Relaxed structures: Ba2CuO2F

Biaxial strain was applied to Ba2CuO2F in the (0001) plane. Positive strain is tensile. Indices refer to the conventional cell of the ordered crystal (R-3m). The atoms and the rest of the lattice relaxed, so that the only stress is the imposed one.

Ba2CuO2F (R-3m), relaxed in vdW-DF-cx (SIESTA):
{"group": "R-3m", "cell": {"a": 4.204, "c": 25.293}, "sites": [["Ba", "6c", 0, 0, 0.2327], ["Cu", "3a", 0, 0, 0], ["F", "3b", 0, 0, 0.5], ["O", "6c", 0, 0, 0.0715]]}

Ba2CuO2F (R-3m), -1% biaxial strain in the (0001) plane, relaxed in r2SCAN (our DFT code):
{"group": "R-3m", "cell": {"a": 4.182, "c": 25.466}, "sites": [["Ba", "6c", 0, 0, 0.2332], ["Cu", "3a", 0, 0, 0], ["F", "3b", 0, 0, 0.5], ["O", "6c", 0, 0, 0.0703]]}

Ba2CuO2F (R-3m), -1% biaxial strain in the (0001) plane, relaxed in PBEsol (our DFT code):
{"group": "R-3m", "cell": {"a": 4.125, "c": 25.572}, "sites": [["Ba", "6c", 0, 0, 0.2335], ["Cu", "3a", 0, 0, 0], ["F", "3b", 0, 0, 0.5], ["O", "6c", 0, 0, 0.0698]]}

Ba2CuO2F (R-3m), -1% biaxial strain in the (0001) plane, relaxed in r2SCAN+D3(BJ)-ATM (our DFT code):
{"group": "R-3m", "cell": {"a": 4.177, "c": 25.241}, "sites": [["Ba", "6c", 0, 0, 0.2327], ["Cu", "3a", 0, 0, 0], ["F", "3b", 0, 0, 0.5], ["O", "6c", 0, 0, 0.0708]]}

Ba2CuO2F (R-3m), -1% biaxial strain in the (0001) plane, relaxed in vdW-DF-cx (SIESTA):
{"group": "R-3m", "cell": {"a": 4.163, "c": 25.684}, "sites": [["Ba", "6c", 0, 0, 0.2329], ["Cu", "3a", 0, 0, 0], ["F", "3b", 0, 0, 0.5], ["O", "6c", 0, 0, 0.0705]]}

Ba2CuO2F (R-3m), +1% biaxial strain in the (0001) plane, relaxed in r2SCAN (our DFT code):
{"group": "R-3m", "cell": {"a": 4.266, "c": 24.618}, "sites": [["Ba", "6c", 0, 0, 0.2325], ["Cu", "3a", 0, 0, 0], ["F", "3b", 0, 0, 0.5], ["O", "6c", 0, 0, 0.0727]]}

Ba2CuO2F (R-3m), +1% biaxial strain in the (0001) plane, relaxed in PBEsol (our DFT code):
{"group": "R-3m", "cell": {"a": 4.209, "c": 24.798}, "sites": [["Ba", "6c", 0, 0, 0.233], ["Cu", "3a", 0, 0, 0], ["F", "3b", 0, 0, 0.5], ["O", "6c", 0, 0, 0.072]]}

Ba2CuO2F (R-3m), +1% biaxial strain in the (0001) plane, relaxed in r2SCAN+D3(BJ)-ATM (our DFT code):
{"group": "R-3m", "cell": {"a": 4.261, "c": 24.343}, "sites": [["Ba", "6c", 0, 0, 0.2319], ["Cu", "3a", 0, 0, 0], ["F", "3b", 0, 0, 0.5], ["O", "6c", 0, 0, 0.0734]]}

Ba2CuO2F (R-3m), +1% biaxial strain in the (0001) plane, relaxed in vdW-DF-cx (SIESTA):
{"group": "R-3m", "cell": {"a": 4.247, "c": 24.808}, "sites": [["Ba", "6c", 0, 0, 0.2322], ["Cu", "3a", 0, 0, 0], ["F", "3b", 0, 0, 0.5], ["O", "6c", 0, 0, 0.0729]]}

Ba2CuO2F (R-3m), +2% biaxial strain in the (0001) plane, relaxed in r2SCAN (our DFT code):
{"group": "R-3m", "cell": {"a": 4.308, "c": 24.132}, "sites": [["Ba", "6c", 0, 0, 0.2319], ["Cu", "3a", 0, 0, 0], ["F", "3b", 0, 0, 0.5], ["O", "6c", 0, 0, 0.0741]]}

Ba2CuO2F (R-3m), +2% biaxial strain in the (0001) plane, relaxed in PBEsol (our DFT code):
{"group": "R-3m", "cell": {"a": 4.251, "c": 24.359}, "sites": [["Ba", "6c", 0, 0, 0.2326], ["Cu", "3a", 0, 0, 0], ["F", "3b", 0, 0, 0.5], ["O", "6c", 0, 0, 0.0732]]}

Ba2CuO2F (R-3m), +2% biaxial strain in the (0001) plane, relaxed in r2SCAN+D3(BJ)-ATM (our DFT code):
{"group": "R-3m", "cell": {"a": 4.303, "c": 23.827}, "sites": [["Ba", "6c", 0, 0, 0.2313], ["Cu", "3a", 0, 0, 0], ["F", "3b", 0, 0, 0.5], ["O", "6c", 0, 0, 0.075]]}

Ba2CuO2F (R-3m), +2% biaxial strain in the (0001) plane, relaxed in vdW-DF-cx (SIESTA):
{"group": "R-3m", "cell": {"a": 4.289, "c": 24.285}, "sites": [["Ba", "6c", 0, 0, 0.2316], ["Cu", "3a", 0, 0, 0], ["F", "3b", 0, 0, 0.5], ["O", "6c", 0, 0, 0.0745]]}

Ba2CuO2F (R-3m), +2% biaxial strain in the (0001) plane, other dimensions held, relaxed in r2SCAN (our DFT code):
{"group": "R-3m", "cell": {"a": 4.308, "c": 25.061}, "sites": [["Ba", "6c", 0, 0, 0.2338], ["Cu", "3a", 0, 0, 0], ["F", "3b", 0, 0, 0.5], ["O", "6c", 0, 0, 0.0716]]}

Ba2CuO2F (R-3m), +2% biaxial strain in the (0001) plane, other dimensions held, relaxed in PBEsol (our DFT code):
{"group": "R-3m", "cell": {"a": 4.251, "c": 25.199}, "sites": [["Ba", "6c", 0, 0, 0.2343], ["Cu", "3a", 0, 0, 0], ["F", "3b", 0, 0, 0.5], ["O", "6c", 0, 0, 0.071]]}

Ba2CuO2F (R-3m), +2% biaxial strain in the (0001) plane, other dimensions held, relaxed in r2SCAN+D3(BJ)-ATM (our DFT code):
{"group": "R-3m", "cell": {"a": 4.303, "c": 24.81}, "sites": [["Ba", "6c", 0, 0, 0.2332], ["Cu", "3a", 0, 0, 0], ["F", "3b", 0, 0, 0.5], ["O", "6c", 0, 0, 0.0722]]}

Ba2CuO2F (R-3m), +2% biaxial strain in the (0001) plane, other dimensions held, relaxed in vdW-DF-cx (SIESTA):
{"group": "R-3m", "cell": {"a": 4.289, "c": 25.275}, "sites": [["Ba", "6c", 0, 0, 0.2336], ["Cu", "3a", 0, 0, 0], ["F", "3b", 0, 0, 0.5], ["O", "6c", 0, 0, 0.0718]]}
